Relaxed surfaces of Sc3SiSe2 (Immm)

Miller indices refer to the conventional cell with roughly a = 3.9 Å, b = 11.7 Å, c = 5.4 Å. A slab's termination, or an adsorbate's site, needn't be the most stable one. Unless it was free, the lattice is the bulk crystal's, which may come from another functional.

A (001) slab (15 Sc, 10 Se and 5 Si atoms), relaxed in r2SCAN:
30
Lattice="3.8574 0 0 0 11.7109 0 0 0 25.7928" pbc="T T F"
Se 1.929 1.943 7.312
Se 1.929 9.768 7.312
Si 1.929 5.855 7.374
Sc 0 4.022 7.565
Sc 0 7.689 7.565
Sc 0 0 7.687
Si 0 0 10.226
Sc 1.929 1.832 10.168
Se 0 3.868 10.182
Sc 1.929 5.855 10.185
Se 0 7.843 10.182
Sc 1.929 9.879 10.168
Sc 0 0 12.896
Se 1.929 1.978 12.896
Sc 0 4.021 12.896
Si 1.929 5.855 12.896
Sc 0 7.69 12.896
Se 1.929 9.733 12.896
Si 0 0 15.567
Sc 1.929 1.832 15.624
Se 0 3.868 15.611
Sc 1.929 5.855 15.608
Se 0 7.843 15.611
Sc 1.929 9.879 15.624
Sc 0 0 18.105
Sc 0 4.022 18.228
Sc 0 7.689 18.228
Si 1.929 5.855 18.419
Se 1.929 1.943 18.481
Se 1.929 9.768 18.481

A (130) slab (15 Sc, 10 Se and 5 Si atoms), relaxed in r2SCAN:
30
Lattice="5.4464 0 0 -2.7232 8.232 0 0 0 26.053" pbc="T T F"
Si 0 2.737 7.417
Se 0 8.173 7.429
Se 2.723 5.485 7.466
Sc 0 0.061 7.737
Sc 2.723 2.727 7.671
Sc 0 5.347 7.696
Sc 0 2.638 10.183
Sc 2.723 0.007 10.275
Se 2.723 2.771 10.319
Se 0 5.455 10.306
Si 2.723 8.228 10.311
Sc 2.723 5.573 10.358
Se 0 2.753 12.993
Sc 0 5.521 13.026
Si 2.723 5.521 13.026
Sc 2.723 8.185 12.956
Se 2.723 0.056 13.06
Sc 2.723 2.856 13.097
Se 0 0.039 15.733
Si 2.723 2.813 15.742
Sc 2.723 5.468 15.695
Se 0 5.586 15.747
Sc 0 2.803 15.778
Sc 2.723 0.171 15.87
Sc 2.723 2.748 18.315
Sc 0 0.083 18.382
Sc 0 5.694 18.357
Si 2.723 0.072 18.636
Se 0 2.869 18.624
Se 2.723 5.556 18.587

A (150) slab (18 Sc, 12 Se and 6 Si atoms), relaxed in r2SCAN:
36
Lattice="5.4464 0 0 -2.7232 11.282 0 0 0 26.2983" pbc="T T F"
Se 2.723 7.381 7.363
Sc 0 7.564 7.693
Si 0 10.081 8.081
Sc 2.723 9.947 8.317
Se 0 1.354 8.752
Sc 2.723 1.221 9.018
Se 2.723 3.928 9.348
Sc 0 3.913 9.709
Sc 2.723 6.583 10.036
Si 0 6.579 10.095
Sc 0 9.193 10.725
Se 2.723 9.272 10.883
Se 2.723 0.596 11.544
Sc 0 0.709 11.55
Sc 2.723 3.325 12.112
Si 0 3.289 12.192
Sc 0 5.906 12.694
Se 2.723 5.993 12.817
Se 0 8.586 13.481
Sc 2.723 8.673 13.605
Si 0 0.008 14.106
Sc 0 11.254 14.187
Sc 0 2.588 14.748
Se 2.723 2.701 14.754
Se 0 5.307 15.415
Sc 2.723 5.386 15.573
Si 2.723 8 16.204
Sc 0 7.996 16.262
Sc 2.723 10.667 16.589
Se 0 10.651 16.95
Sc 2.723 2.076 17.28
Se 0 1.943 17.546
Sc 0 4.632 17.982
Si 2.723 4.498 18.218
Sc 2.723 7.016 18.605
Se 0 7.198 18.936

A (010) slab (9 Sc, 6 Se and 3 Si atoms), relaxed in r2SCAN:
18
Lattice="3.8574 0 0 0 5.4464 0 0 0 30.5771" pbc="T T F"
Se 0 0 7.39
Sc 0 2.723 7.788
Sc 1.929 0 9.346
Si 1.929 2.723 9.473
Sc 0 2.723 11.305
Se 0 0 11.408
Se 1.929 2.723 13.321
Sc 1.929 0 13.444
Si 0 0 15.289
Sc 0 2.723 15.289
Sc 1.929 0 17.133
Se 1.929 2.723 17.256
Se 0 0 19.169
Sc 0 2.723 19.272
Si 1.929 2.723 21.104
Sc 1.929 0 21.231
Sc 0 2.723 22.789
Se 0 0 23.187
